Relaxed structures from a DFT study of gaseous PtBr4; name: platinum tetrabromide

They can include metastable forms and fragments. An ion may have rearranged or come apart. Learned potentials proposed many of the starting structures.

The neutral form of PtBr4 (4 Br and 1 Pt atoms, triplet), relaxed in ωB97X-D3(BJ):
5
pbc="F F F"
Pt 0 0 0.001
Br 0.512 -0.575 -2.223
Br 2.026 1.189 0.156
Br -0.515 0.578 2.224
Br -2.023 -1.192 -0.158

The cation of PtBr4 (4 Br and 1 Pt atoms, charge +1, quartet), relaxed in ωB97X-D3(BJ):
5
pbc="F F F"
Pt -0.064 -0.064 -0.096
Br 0.444 -0.558 -2.32
Br 1.933 1.129 0.461
Br -0.185 0.638 2.188
Br -2.128 -1.144 -0.233

The anion of PtBr4 (4 Br and 1 Pt atoms, charge -1, doublet), relaxed in ωB97X-D3(BJ):
5
pbc="F F F"
Pt -0.031 0.055 -0.021
Br 0.614 -0.7 -2.168
Br 2.04 1.335 0.155
Br -0.467 0.435 2.272
Br -2.156 -1.125 -0.239
